Relaxed structures from a DFT study of a Si dangling bond (backed by two O and one Si) near the interface of SiO2 on Si(110)

They can include metastable forms and reference structures, such as a clean host or a free molecule. Learned potentials proposed many of the starting structures, and made any amorphous part.

A reaction's end (H8O73Si152), relaxed in r2SCAN:
233
Lattice="10.8886 0 0 0 11.5491 0 -0.1241 0.8352 31.0585" pbc="T T T"
Si 1.521 4.093 0.533
Si 1.505 0.314 0.608
Si 7.93 2.155 0.618
Si 7.964 6.079 0.636
Si 2.865 6.041 0.683
Si 1.439 7.896 0.669
Si 2.728 9.866 0.699
Si 6.631 0.206 0.827
Si 2.91 2.199 0.762
Si 6.677 4.13 0.842
Si 8.075 9.925 0.806
Si 6.694 8.032 0.86
Si 9.507 2.194 2.425
Si 0.033 4.11 2.432
Si 9.525 6.036 2.444
Si 0.018 0.294 2.488
Si 0 7.954 2.549
Si 9.547 9.904 2.619
Si 4.074 6.037 2.697
Si 3.998 9.88 2.687
Si 5.351 0.245 2.758
Si 4.057 2.203 2.783
Si 5.405 4.115 2.776
Si 5.387 7.989 2.775
Si 8.189 2.189 4.442
Si 1.3 0.276 4.5
Si 1.293 4.12 4.469
Si 8.194 6.036 4.451
Si 1.304 7.958 4.529
Si 6.822 0.264 4.57
Si 2.642 2.2 4.612
Si 6.841 4.115 4.591
Si 2.659 6.037 4.555
Si 6.834 7.964 4.596
Si 2.642 9.891 4.575
Si 8.186 9.894 4.553
Si 10.861 0.267 6.448
Si 9.505 2.188 6.41
Si 10.855 4.118 6.419
Si 9.503 6.043 6.421
Si 5.431 0.268 6.473
Si 4.064 2.196 6.486
Si 5.439 4.116 6.483
Si 4.064 6.035 6.456
Si 5.431 7.962 6.489
Si 10.861 7.961 6.469
Si 4.062 9.891 6.465
Si 9.513 9.89 6.486
Si 8.143 2.19 8.345
Si 1.343 4.115 8.347
Si 1.351 0.265 8.37
Si 6.781 0.265 8.396
Si 2.707 2.192 8.399
Si 6.785 4.115 8.404
Si 2.711 6.037 8.381
Si 8.139 6.043 8.353
Si 1.352 7.962 8.387
Si 6.777 7.965 8.418
Si 2.713 9.888 8.399
Si 8.14 9.888 8.396
Si 4.063 2.189 10.32
Si 9.511 2.186 10.266
Si -0.021 4.118 10.271
Si 5.424 4.115 10.323
Si 4.067 6.041 10.308
Si 9.51 6.045 10.271
Si -0.007 7.963 10.319
Si 5.427 7.966 10.348
Si 4.064 9.886 10.335
Si 9.517 9.883 10.306
Si -0.015 11.81 10.295
Si 5.422 11.811 10.317
Si 2.688 2.187 12.226
Si 8.145 2.184 12.189
Si 1.342 4.124 12.197
Si 6.795 4.118 12.234
Si 2.71 6.044 12.226
Si 8.153 6.047 12.198
Si 8.165 9.882 12.232
Si 1.34 11.803 12.229
Si 6.795 11.797 12.225
Si 1.345 7.966 12.265
Si 6.79 7.972 12.277
Si 2.709 9.888 12.268
Si 4.085 2.171 14.113
Si 9.534 2.184 14.081
Si -0.021 4.116 14.112
Si 4.086 6.058 14.138
Si 9.507 6.054 14.116
Si 5.431 11.807 14.143
Si 5.422 4.104 14.151
Si -0.008 7.964 14.209
Si 5.428 7.981 14.22
Si 4.046 9.888 14.224
Si 9.508 9.875 14.167
Si -0.018 11.802 14.155
Si 1.457 4.084 15.943
Si 2.775 2.151 16.042
Si 8.239 2.195 16.016
Si 2.702 6.048 16.026
Si 8.086 6.047 15.984
Si 6.823 11.854 16.035
Si 6.805 4.084 16.052
Si 8.095 9.89 16.054
Si 1.336 11.835 16.088
Si 1.287 7.954 16.203
Si 6.713 7.979 16.213
Si 2.668 9.884 16.174
Si 9.518 5.895 17.8
Si 9.651 2.284 17.93
Si 0.183 4.152 17.85
Si 4.028 5.956 17.949
Si 4.12 2.171 17.98
Si 5.463 4.087 17.996
Si 9.433 9.959 17.959
Si -0.01 11.793 18.032
Si 5.493 11.816 17.958
Si 10.665 7.937 18.081
Si 4.028 10.013 18.125
Si 5.235 7.934 18.156
O 8.596 2.667 19.146
O 8.584 5.4 19.08
H 3.228 2.165 19.178
O 1.003 4.3 19.289
O 3.108 5.893 19.312
O 8.545 10.169 19.341
O 6.411 11.735 19.325
O 6.363 4.053 19.39
O 0.889 11.57 19.396
O 3.267 10.457 19.534
O 5.909 7.631 19.643
Si 7.949 4.047 19.703
H 8.287 7.322 19.928
H 8.45 8.043 19.948
Si 1.915 5.285 20.203
Si 7.412 10.871 20.248
Si 1.875 10.693 20.343
Si 0.401 7.941 20.363
O 1.346 9.213 20.685
O 1.066 6.521 20.799
Si 6.017 8.207 21.142
O 6.647 9.696 21.06
H 10.104 8.118 21.208
O 8.282 4.08 21.26
O 8.061 11.897 21.31
O 2.495 4.453 21.445
O 1.966 11.478 21.744
O 4.547 8.324 21.824
O 6.849 7.214 22.143
O 3.138 2.085 22.42
O 4.952 4.002 22.367
Si 3.364 3.681 22.535
Si 8.715 4.608 22.706
O 9.116 6.186 22.735
Si 7.69 0.851 22.8
O 6.586 2.021 22.798
Si 2.084 0.987 22.959
O 9.973 3.765 23.244
Si 8.029 7.27 23.272
O 0.707 1.723 23.396
Si 6.077 3.427 23.393
Si 4.39 8.383 23.433
O 8.353 8.862 23.441
O 9.028 1.318 23.547
O 7.369 4.381 23.598
O 7.018 11.185 23.592
O 3.126 9.281 23.833
Si 10.214 2.324 23.952
O 4.106 6.888 24.013
O 2.931 4.073 24.057
O 5.76 8.983 24.073
Si 7.194 9.727 24.214
O 2.635 11.786 24.287
O 0.722 10.106 24.697
O 5.338 3.293 24.839
O 7.807 6.835 24.837
H 0.291 9.251 24.75
Si 2.324 10.285 24.817
Si 3.887 3.813 25.351
Si 3.589 6.708 25.543
O 10.136 2.55 25.563
O 1.982 6.953 25.63
O 7.579 9.923 25.772
O 10.273 7.173 25.912
O 9.075 4.89 26.131
O 3.99 5.246 26.109
Si 8.797 6.481 26.074
H 6.673 0.711 26.303
O 3.249 2.689 26.303
O 2.829 10.051 26.344
O 4.331 7.861 26.385
Si 9.464 3.44 26.738
Si 0.79 7.028 26.714
Si 6.758 10.889 26.802
O 5.29 10.283 26.989
Si 4.045 9.289 27.093
O 8.124 2.798 27.395
O 8.121 7.045 27.425
O 1.366 1.297 27.573
Si 2.641 2.273 27.728
O 0.858 5.742 27.662
O 1.011 8.29 27.685
O 10.469 3.57 28.005
O 7.471 10.862 28.253
O 9.859 12.018 28.348
O 2.169 3.619 28.504
O 9.683 9.414 28.499
O 3.733 1.474 28.621
Si 0.786 4.452 28.609
O 7.369 4.95 28.7
O 3.838 8.898 28.653
Si 0.536 12.114 28.748
O 5.923 2.832 28.842
Si 7.445 3.351 28.761
Si 7.405 6.549 28.779
O 5.896 7.14 28.86
Si 0.357 9.169 28.855
O 1.109 10.605 28.922
Si 8.931 10.796 28.89
Si 4.752 7.988 29.639
Si 4.802 2.047 29.688
O 8.297 2.908 30.081
O 8.287 6.98 30.082
O 0.671 1.326 30.174
O 0.552 4.866 30.156
O 0.475 8.496 30.317
O 3.762 6.981 30.436
O 5.527 0.883 30.543
O 8.865 10.874 30.498
H 3.544 10.703 30.615
O 4.008 3.029 30.701
O 5.513 8.987 30.653
H 5.593 5.027 30.77

A reaction's end (H8O73Si152), relaxed in r2SCAN:
233
Lattice="10.8886 0 0 0 11.5491 0 -0.1241 0.8352 31.0585" pbc="T T T"
Si 1.524 4.089 0.538
Si 1.51 0.315 0.61
Si 7.932 2.155 0.623
Si 7.965 6.08 0.637
Si 2.867 6.04 0.678
Si 1.442 7.896 0.665
Si 2.73 9.866 0.699
Si 6.633 0.206 0.831
Si 2.914 2.198 0.769
Si 6.679 4.13 0.844
Si 8.075 9.925 0.802
Si 6.693 8.033 0.854
Si 9.508 2.195 2.429
Si 0.033 4.111 2.435
Si 9.525 6.037 2.446
Si 0.019 0.293 2.487
Si 0 7.955 2.545
Si 9.547 9.904 2.616
Si 4.074 6.037 2.695
Si 3.997 9.88 2.688
Si 5.351 0.244 2.761
Si 4.059 2.203 2.789
Si 5.406 4.116 2.777
Si 5.387 7.99 2.771
Si 8.188 2.19 4.445
Si 1.298 0.277 4.501
Si 1.292 4.122 4.472
Si 8.193 6.038 4.452
Si 1.302 7.959 4.525
Si 6.822 0.265 4.573
Si 2.641 2.201 4.615
Si 6.841 4.116 4.592
Si 2.658 6.039 4.553
Si 6.832 7.966 4.594
Si 2.64 9.892 4.575
Si 8.186 9.894 4.551
Si 10.859 0.269 6.449
Si 9.503 2.19 6.413
Si 10.853 4.121 6.421
Si 9.5 6.045 6.423
Si 5.428 0.271 6.474
Si 4.061 2.198 6.489
Si 5.436 4.117 6.484
Si 4.062 6.037 6.455
Si 5.429 7.964 6.486
Si 10.859 7.963 6.465
Si 4.059 9.893 6.465
Si 9.51 9.892 6.485
Si 8.138 2.192 8.347
Si 1.34 4.118 8.349
Si 1.347 0.267 8.372
Si 6.776 0.268 8.398
Si 2.704 2.195 8.403
Si 6.78 4.117 8.405
Si 2.708 6.04 8.38
Si 8.135 6.046 8.354
Si 1.349 7.964 8.382
Si 6.773 7.967 8.416
Si 2.709 9.891 8.399
Si 8.135 9.891 8.396
Si 4.057 2.193 10.326
Si 9.506 2.19 10.268
Si -0.027 4.121 10.272
Si 5.42 4.118 10.325
Si 4.062 6.043 10.309
Si 9.503 6.048 10.273
Si -0.014 7.967 10.31
Si 5.421 7.969 10.347
Si 4.059 9.89 10.336
Si 9.511 9.888 10.305
Si -0.02 11.814 10.296
Si 5.418 11.816 10.32
Si 2.68 2.192 12.232
Si 8.143 2.188 12.193
Si 1.331 4.126 12.201
Si 6.789 4.119 12.237
Si 2.699 6.046 12.225
Si 8.147 6.048 12.202
Si 8.16 9.889 12.231
Si 1.331 11.808 12.233
Si 6.79 11.804 12.229
Si 1.337 7.97 12.252
Si 6.787 7.977 12.274
Si 2.7 9.892 12.267
Si 4.069 2.176 14.126
Si 9.521 2.184 14.095
Si -0.026 4.117 14.122
Si 4.084 6.061 14.131
Si 9.501 6.053 14.121
Si 5.419 11.815 14.143
Si 5.413 4.106 14.151
Si -0.019 7.97 14.188
Si 5.419 7.987 14.21
Si 4.039 9.897 14.22
Si 9.5 9.884 14.168
Si -0.021 11.808 14.164
Si 8.21 2.191 16.025
Si 1.458 4.098 15.952
Si 8.076 6.044 15.99
Si 2.715 6.058 16.026
Si 2.771 2.157 16.069
Si 6.787 4.087 16.057
Si 8.077 9.9 16.05
Si 1.323 11.841 16.109
Si 6.781 11.848 16.055
Si 1.303 7.962 16.153
Si 6.708 7.981 16.195
Si 2.672 9.893 16.175
Si 9.505 5.931 17.81
Si 9.63 2.32 17.928
Si 0.174 4.178 17.852
Si 4.12 2.175 18.015
Si 5.458 4.103 18.013
Si 4.031 5.976 17.962
Si 10.678 7.96 17.995
Si 9.414 9.957 17.953
Si -0.05 11.814 18.046
Si 5.459 11.792 18.002
Si 5.28 7.932 18.16
Si 3.991 9.971 18.163
O 8.585 2.757 19.133
O 8.592 5.512 19.129
H 3.217 2.182 19.205
O 1.013 4.303 19.284
O 3.097 5.929 19.316
O 8.527 10.071 19.347
O 6.433 11.704 19.329
O 6.368 4.132 19.398
O 0.855 11.602 19.409
O 3.133 10.29 19.549
O 6.074 7.657 19.6
Si 7.955 4.137 19.712
Si 1.899 5.314 20.197
Si 0.273 7.918 20.278
Si 7.432 10.835 20.253
Si 1.767 10.655 20.361
O 1.01 6.543 20.747
O 1.067 9.252 20.752
H 9.837 7.944 20.925
Si 6.09 8.181 21.125
O 6.653 9.698 21.101
O 8.297 4.12 21.266
O 8.101 11.872 21.296
O 2.491 4.516 21.46
O 1.955 11.451 21.746
O 4.606 8.233 21.791
O 6.954 7.198 22.102
O 3.099 2.103 22.355
O 4.953 3.984 22.35
Si 3.358 3.691 22.516
Si 8.733 4.598 22.726
Si 7.709 0.832 22.781
O 6.615 2.014 22.759
O 9.176 6.164 22.796
Si 2.094 0.981 22.942
H 0.933 7.929 23.126
O 9.98 3.728 23.244
Si 8.084 7.268 23.28
H 0.463 7.4 23.349
O 0.719 1.691 23.423
Si 6.088 3.409 23.37
Si 4.425 8.349 23.399
O 8.398 8.862 23.443
O 9.038 1.284 23.552
O 7.373 4.37 23.597
O 7.02 11.173 23.57
O 3.173 9.281 23.773
Si 10.221 2.293 23.963
O 4.11 6.87 24.001
O 5.798 8.944 24.038
O 2.941 4.051 24.05
Si 7.217 9.718 24.196
O 2.714 11.794 24.251
H 0.363 9.278 24.551
O 0.78 10.135 24.659
O 5.347 3.253 24.813
O 7.822 6.842 24.842
Si 2.385 10.291 24.771
Si 3.907 3.791 25.337
Si 3.617 6.691 25.539
O 10.132 2.531 25.571
O 2.013 6.93 25.655
O 7.591 9.924 25.756
O 10.291 7.151 25.915
O 9.074 4.878 26.125
O 4.03 5.226 26.089
Si 8.811 6.473 26.077
H 6.679 0.71 26.282
O 3.267 2.68 26.302
O 2.873 10.035 26.299
O 4.372 7.846 26.369
Si 9.467 3.432 26.74
Si 0.807 7.028 26.722
Si 6.774 10.89 26.787
O 5.314 10.271 26.987
Si 4.073 9.274 27.072
O 8.129 2.791 27.403
O 8.136 7.038 27.429
O 1.376 1.301 27.57
Si 2.651 2.275 27.727
O 0.862 5.758 27.693
O 1.024 8.305 27.674
O 10.478 3.571 28.001
O 7.488 10.874 28.237
O 9.871 12.024 28.35
O 2.178 3.624 28.497
O 9.694 9.42 28.496
O 3.739 1.475 28.625
Si 0.792 4.451 28.614
O 3.848 8.884 28.631
O 7.381 4.946 28.707
Si 0.549 12.118 28.747
O 5.928 2.834 28.85
Si 7.452 3.347 28.768
Si 7.415 6.545 28.781
Si 0.369 9.175 28.848
O 5.904 7.132 28.86
O 1.122 10.61 28.921
Si 8.942 10.802 28.886
Si 4.756 7.983 29.631
Si 4.806 2.049 29.693
O 8.303 2.903 30.088
O 8.294 6.98 30.086
O 0.683 1.332 30.173
O 0.553 4.846 30.165
O 0.486 8.496 30.308
O 3.763 6.981 30.43
O 5.529 0.883 30.548
O 8.864 10.878 30.494
O 5.513 8.986 30.645
H 3.548 10.701 30.616
O 4.011 3.03 30.705
H 5.595 5.026 30.771

A reaction's end (H8O73Si152), relaxed in r2SCAN:
233
Lattice="10.8886 0 0 0 11.5491 0 -0.1241 0.8352 31.0585" pbc="T T T"
Si 1.522 4.094 0.53
Si 1.506 0.315 0.605
Si 7.931 2.156 0.616
Si 7.965 6.079 0.633
Si 2.866 6.042 0.681
Si 1.44 7.897 0.667
Si 2.729 9.867 0.697
Si 6.632 0.207 0.824
Si 2.91 2.199 0.76
Si 6.678 4.13 0.84
Si 8.075 9.925 0.804
Si 6.695 8.033 0.858
Si 9.507 2.195 2.423
Si 0.034 4.111 2.429
Si 9.526 6.037 2.442
Si 0.019 0.295 2.485
Si 0.001 7.955 2.547
Si 9.548 9.905 2.616
Si 4.075 6.038 2.695
Si 3.998 9.881 2.685
Si 5.352 0.246 2.755
Si 4.058 2.204 2.78
Si 5.406 4.116 2.774
Si 5.388 7.991 2.773
Si 8.19 2.191 4.44
Si 8.195 6.038 4.449
Si 1.301 0.277 4.498
Si 1.294 4.122 4.466
Si 1.305 7.96 4.526
Si 6.823 0.266 4.567
Si 2.643 2.201 4.609
Si 6.842 4.116 4.588
Si 2.66 6.039 4.553
Si 6.835 7.966 4.594
Si 2.643 9.893 4.572
Si 8.187 9.895 4.551
Si -0.027 0.269 6.445
Si 9.506 2.19 6.408
Si 10.856 4.12 6.416
Si 9.503 6.045 6.418
Si 5.432 0.27 6.47
Si 4.065 2.197 6.483
Si 5.44 4.117 6.481
Si 4.065 6.037 6.454
Si -0.026 7.963 6.467
Si 5.432 7.964 6.486
Si 4.062 9.892 6.462
Si 9.514 9.892 6.483
Si 8.143 2.192 8.342
Si 1.344 4.117 8.344
Si 1.351 0.267 8.367
Si 6.782 0.267 8.394
Si 2.708 2.195 8.397
Si 6.785 4.117 8.402
Si 2.712 6.039 8.379
Si 8.14 6.046 8.35
Si 1.353 7.964 8.385
Si 6.778 7.967 8.415
Si 2.713 9.89 8.396
Si 8.141 9.89 8.394
Si 4.064 2.191 10.318
Si 9.511 2.188 10.264
Si -0.02 4.12 10.268
Si 5.425 4.117 10.321
Si 4.068 6.043 10.306
Si 9.51 6.047 10.269
Si -0.006 7.965 10.317
Si 5.427 7.968 10.346
Si 4.064 9.888 10.333
Si 9.517 9.885 10.304
Si -0.014 11.812 10.292
Si 5.423 11.813 10.315
Si 2.689 2.189 12.223
Si 8.146 2.186 12.187
Si 1.342 4.126 12.194
Si 6.795 4.12 12.232
Si 2.71 6.046 12.224
Si 8.154 6.048 12.196
Si 8.165 9.884 12.23
Si 1.34 11.805 12.227
Si 6.796 11.799 12.223
Si 1.345 7.968 12.263
Si 6.79 7.974 12.275
Si 2.71 9.889 12.266
Si 4.085 2.172 14.111
Si 9.535 2.186 14.079
Si -0.021 4.117 14.11
Si 5.422 4.106 14.149
Si 4.087 6.06 14.137
Si 9.508 6.055 14.114
Si 5.431 11.808 14.141
Si -0.008 7.966 14.206
Si 5.428 7.982 14.218
Si 4.046 9.889 14.222
Si 9.508 9.876 14.165
Si -0.018 11.804 14.152
Si 1.458 4.085 15.94
Si 2.776 2.152 16.041
Si 8.239 2.196 16.013
Si 6.805 4.085 16.05
Si 2.702 6.049 16.024
Si 8.086 6.048 15.983
Si 6.823 11.855 16.033
Si 8.095 9.892 16.052
Si 1.336 11.836 16.086
Si 1.287 7.955 16.201
Si 6.713 7.98 16.211
Si 2.668 9.885 16.171
Si 0.183 4.153 17.848
Si 9.518 5.896 17.798
Si 9.651 2.284 17.927
Si 4.028 5.957 17.948
Si 4.12 2.172 17.978
Si 5.463 4.088 17.994
Si 9.433 9.959 17.957
Si -0.011 11.793 18.031
Si 5.493 11.817 17.956
Si 10.665 7.937 18.079
Si 4.028 10.014 18.122
Si 5.235 7.935 18.154
O 8.596 2.668 19.144
O 8.585 5.402 19.078
H 3.229 2.166 19.177
O 1.003 4.3 19.285
O 3.108 5.893 19.311
O 8.545 10.168 19.339
O 6.412 11.735 19.323
O 6.363 4.054 19.387
O 0.889 11.569 19.394
O 3.267 10.458 19.532
O 5.909 7.633 19.64
Si 7.949 4.048 19.7
H 8.286 7.323 19.926
H 8.449 8.043 19.948
Si 1.914 5.285 20.201
Si 7.412 10.871 20.246
Si 1.875 10.693 20.341
Si 0.4 7.942 20.361
O 1.348 9.212 20.682
O 1.064 6.52 20.796
Si 6.017 8.208 21.14
O 6.647 9.697 21.059
H 10.104 8.12 21.205
O 8.282 4.08 21.258
O 8.061 11.897 21.308
O 2.494 4.453 21.444
O 1.965 11.478 21.742
O 4.547 8.325 21.821
O 6.848 7.214 22.142
O 3.137 2.085 22.418
O 4.95 4.002 22.364
Si 3.363 3.681 22.533
Si 8.715 4.608 22.703
O 9.116 6.187 22.732
Si 7.689 0.852 22.797
O 6.586 2.022 22.795
Si 2.083 0.987 22.957
O 9.973 3.767 23.242
Si 8.028 7.27 23.27
O 0.706 1.724 23.393
Si 6.077 3.428 23.39
Si 4.39 8.384 23.431
O 8.352 8.863 23.438
O 9.027 1.32 23.544
O 7.368 4.382 23.595
O 7.018 11.186 23.59
O 3.124 9.281 23.83
Si 10.214 2.325 23.95
O 4.106 6.888 24.01
O 2.93 4.073 24.055
O 5.759 8.985 24.071
Si 7.193 9.728 24.211
O 2.634 11.785 24.285
O 0.721 10.106 24.696
O 5.338 3.293 24.836
O 7.807 6.835 24.835
H 0.29 9.25 24.751
Si 2.323 10.285 24.816
Si 3.887 3.813 25.348
Si 3.589 6.709 25.54
O 10.136 2.551 25.561
O 1.983 6.953 25.627
O 7.579 9.924 25.77
O 10.273 7.174 25.909
O 9.076 4.891 26.128
O 3.99 5.246 26.106
Si 8.798 6.482 26.071
H 6.674 0.712 26.301
O 3.25 2.689 26.301
O 2.829 10.051 26.342
O 4.331 7.861 26.383
Si 9.465 3.441 26.735
Si 0.791 7.028 26.712
Si 6.759 10.889 26.8
O 5.29 10.283 26.986
Si 4.045 9.29 27.09
O 8.124 2.799 27.392
O 8.122 7.045 27.422
O 1.366 1.298 27.571
Si 2.642 2.273 27.726
O 0.858 5.742 27.659
O 1.012 8.29 27.683
O 10.469 3.57 28.003
O 7.472 10.862 28.251
O 9.859 12.017 28.345
O 2.17 3.619 28.502
O 9.684 9.414 28.496
O 3.734 1.474 28.619
Si 0.787 4.452 28.607
O 7.369 4.951 28.698
O 3.839 8.899 28.651
Si 0.537 12.114 28.745
O 5.924 2.832 28.84
Si 7.445 3.352 28.758
Si 7.405 6.55 28.776
O 5.897 7.141 28.858
Si 0.358 9.17 28.853
O 1.109 10.605 28.92
Si 8.932 10.795 28.887
Si 4.753 7.989 29.637
Si 4.803 2.048 29.686
O 8.298 2.908 30.078
O 8.288 6.98 30.08
O 0.671 1.327 30.172
O 0.553 4.867 30.153
O 0.476 8.496 30.315
O 3.763 6.981 30.434
O 5.528 0.883 30.541
O 8.866 10.874 30.496
H 3.546 10.703 30.613
O 4.009 3.03 30.698
O 5.513 8.988 30.651
H 5.594 5.028 30.768

A reaction's end (H8O73Si152), relaxed in r2SCAN:
233
Lattice="10.8886 0 0 0 11.5491 0 -0.1241 0.8352 31.0585" pbc="T T T"
Si 1.526 4.093 0.526
Si 1.508 0.314 0.605
Si 7.932 2.154 0.617
Si 7.965 6.078 0.633
Si 2.869 6.042 0.676
Si 1.44 7.895 0.666
Si 2.729 9.865 0.696
Si 6.633 0.205 0.827
Si 2.913 2.197 0.757
Si 6.678 4.129 0.839
Si 8.076 9.924 0.801
Si 6.695 8.032 0.852
Si 9.508 2.195 2.423
Si 0.034 4.111 2.426
Si 9.525 6.036 2.442
Si 0.019 0.294 2.484
Si 0 7.954 2.546
Si 9.548 9.904 2.614
Si 4.075 6.038 2.693
Si 3.998 9.88 2.684
Si 5.351 0.246 2.756
Si 4.056 2.204 2.78
Si 5.405 4.115 2.773
Si 5.388 7.99 2.768
Si 8.189 2.191 4.44
Si 8.193 6.037 4.449
Si 1.298 0.277 4.498
Si 1.292 4.122 4.465
Si 1.303 7.959 4.525
Si 8.186 9.895 4.549
Si 6.822 0.266 4.568
Si 2.641 2.201 4.609
Si 6.84 4.116 4.589
Si 2.659 6.039 4.551
Si 6.833 7.966 4.591
Si 2.641 9.893 4.571
Si 10.859 0.27 6.446
Si 9.503 2.191 6.409
Si 10.853 4.121 6.416
Si 9.5 6.045 6.42
Si 5.428 0.271 6.47
Si 4.061 2.198 6.485
Si 5.437 4.118 6.481
Si 4.062 6.038 6.453
Si 5.429 7.965 6.484
Si 10.859 7.963 6.465
Si 4.059 9.893 6.461
Si 9.51 9.892 6.483
Si 8.139 2.193 8.343
Si 1.34 4.119 8.345
Si 1.347 0.268 8.369
Si 6.777 0.268 8.394
Si 2.704 2.196 8.399
Si 6.78 4.118 8.403
Si 2.708 6.04 8.379
Si 8.135 6.046 8.351
Si 1.349 7.965 8.382
Si 6.773 7.968 8.414
Si 2.709 9.891 8.395
Si 8.136 9.891 8.394
Si 4.057 2.193 10.322
Si 9.506 2.191 10.265
Si -0.026 4.122 10.269
Si 5.42 4.118 10.324
Si 4.062 6.044 10.308
Si 9.504 6.048 10.271
Si -0.014 7.967 10.31
Si 5.422 7.97 10.344
Si 4.059 9.891 10.332
Si 9.511 9.888 10.306
Si -0.02 11.815 10.295
Si 5.418 11.816 10.315
Si 2.681 2.192 12.229
Si 8.143 2.189 12.191
Si 1.333 4.127 12.198
Si 6.788 4.12 12.236
Si 2.701 6.047 12.225
Si 8.147 6.049 12.2
Si 8.16 9.89 12.233
Si 1.331 11.809 12.232
Si 6.79 11.805 12.223
Si 1.337 7.97 12.253
Si 6.786 7.978 12.271
Si 2.7 9.893 12.263
Si 4.07 2.177 14.123
Si 9.524 2.188 14.09
Si -0.024 4.12 14.118
Si 4.083 6.062 14.135
Si 9.5 6.054 14.12
Si 5.42 11.815 14.137
Si 5.414 4.107 14.153
Si -0.019 7.969 14.19
Si 5.419 7.987 14.207
Si 4.039 9.896 14.215
Si 9.5 9.884 14.171
Si -0.022 11.809 14.163
Si 8.217 2.196 16.022
Si 1.456 4.101 15.952
Si 8.077 6.045 15.99
Si 2.714 6.06 16.032
Si 6.795 11.852 16.039
Si 2.768 2.16 16.063
Si 6.786 4.088 16.061
Si 8.081 9.898 16.057
Si 1.324 11.842 16.106
Si 1.295 7.96 16.161
Si 6.707 7.98 16.192
Si 2.666 9.89 16.166
Si 9.501 5.931 17.816
Si 9.635 2.317 17.929
Si 0.172 4.181 17.854
Si 4.119 2.175 18.005
Si 5.453 4.104 18.018
Si 4.026 5.978 17.974
Si 10.677 7.957 18.017
Si 9.414 9.959 17.967
Si -0.042 11.809 18.048
Si 5.462 11.797 17.968
Si 4.005 9.977 18.134
Si 5.281 7.934 18.156
O 8.583 2.751 19.129
O 8.585 5.507 19.131
H 3.219 2.167 19.198
O 1.006 4.312 19.287
O 3.087 5.938 19.326
O 6.419 11.697 19.305
O 6.365 4.124 19.403
O 8.538 10.101 19.366
O 0.861 11.581 19.41
O 3.179 10.337 19.528
O 6.079 7.671 19.595
Si 7.953 4.129 19.713
Si 1.894 5.312 20.21
Si 7.415 10.854 20.25
Si 0.309 7.922 20.297
Si 1.81 10.656 20.349
O 1.176 9.222 20.728
O 1.008 6.533 20.786
H 9.889 8.008 20.973
Si 6.091 8.191 21.121
O 6.653 9.709 21.103
O 8.299 4.108 21.267
O 8.042 11.925 21.285
O 2.486 4.494 21.457
O 2 11.459 21.729
O 4.608 8.236 21.787
H 10.067 10.768 21.963
O 6.954 7.205 22.097
O 3.11 2.101 22.4
O 4.944 4.007 22.367
Si 3.353 3.694 22.532
H 10.407 10.484 22.556
Si 8.738 4.604 22.721
Si 7.677 0.854 22.786
O 6.565 2.016 22.792
O 9.175 6.171 22.783
Si 2.086 0.975 22.94
O 9.994 3.748 23.244
Si 8.082 7.267 23.277
O 0.696 1.68 23.39
Si 6.077 3.43 23.387
Si 4.43 8.346 23.395
O 9.003 1.332 23.546
O 8.397 8.857 23.454
O 7.38 4.371 23.596
O 7.028 11.172 23.573
O 3.182 9.277 23.776
Si 10.215 2.305 23.95
O 4.119 6.867 24.001
O 5.801 8.944 24.035
O 2.926 4.069 24.06
Si 7.218 9.717 24.199
O 2.649 11.769 24.263
O 0.763 10.045 24.647
H 0.354 9.181 24.737
O 5.341 3.297 24.835
O 7.819 6.832 24.838
Si 2.362 10.257 24.773
Si 3.889 3.81 25.349
Si 3.607 6.704 25.534
O 10.143 2.533 25.563
O 2.002 6.969 25.626
O 7.583 9.923 25.761
O 10.288 7.161 25.906
O 9.086 4.879 26.123
O 3.99 5.241 26.11
Si 8.811 6.472 26.07
H 6.68 0.714 26.285
O 3.257 2.681 26.301
O 2.851 10.02 26.304
O 4.369 7.851 26.367
Si 9.474 3.431 26.733
Si 0.806 7.024 26.71
Si 6.766 10.893 26.787
O 5.298 10.286 26.977
Si 4.066 9.277 27.072
O 8.133 2.792 27.395
O 8.139 7.035 27.424
O 1.374 1.291 27.57
O 0.884 5.732 27.649
Si 2.65 2.265 27.726
O 1.013 8.284 27.686
O 10.48 3.567 27.999
O 7.477 10.869 28.239
O 9.866 12.017 28.343
O 2.179 3.61 28.505
O 9.685 9.414 28.495
O 3.742 1.466 28.618
Si 0.799 4.447 28.602
O 3.849 8.888 28.631
O 7.375 4.945 28.698
Si 0.543 12.11 28.744
O 5.93 2.826 28.841
Si 7.452 3.346 28.759
Si 7.415 6.544 28.776
O 5.906 7.135 28.855
Si 0.358 9.166 28.852
O 1.113 10.6 28.917
Si 8.934 10.797 28.883
Si 4.759 7.985 29.628
Si 4.809 2.042 29.686
O 8.303 2.905 30.081
O 0.561 4.868 30.146
O 8.294 6.975 30.081
O 0.675 1.323 30.17
O 0.474 8.495 30.315
O 3.766 6.983 30.429
O 5.532 0.878 30.542
O 8.863 10.877 30.491
O 5.516 8.988 30.642
H 3.546 10.699 30.612
O 4.013 3.024 30.698
H 5.594 5.026 30.767
